Relaxed surfaces of VCu3Te4 (P-42m)

Miller indices refer to the conventional cell with roughly a = 5.8 Å, c = 6.1 Å. A slab's termination, or an adsorbate's site, needn't be the most stable one. Unless it was free, the lattice is the bulk crystal's, which may come from another functional.

A (001) slab (9 Cu, 12 Te and 3 V atoms), relaxed in r2SCAN+rVV10:
24
Lattice="5.6712 0 0 0 5.6712 0 0 0 30.0356" pbc="T T F"
Te 4.288 1.383 7.268
Te 1.383 4.288 7.268
V 0 0 8.883
Cu 2.836 0 8.901
Cu 0 2.836 8.901
Cu 2.836 2.836 8.912
Te 1.37 1.37 10.531
Te 4.301 4.301 10.531
Te 4.295 1.376 13.385
Te 1.376 4.295 13.385
V 0 0 15.018
Cu 2.836 0 15.018
Cu 0 2.836 15.018
Cu 2.836 2.836 15.018
Te 1.376 1.376 16.65
Te 4.295 4.295 16.65
Te 4.301 1.37 19.504
Te 1.37 4.301 19.504
Cu 2.836 0 21.135
Cu 0 2.836 21.135
Cu 2.836 2.836 21.124
V 0 0 21.153
Te 1.383 1.383 22.767
Te 4.288 4.288 22.767
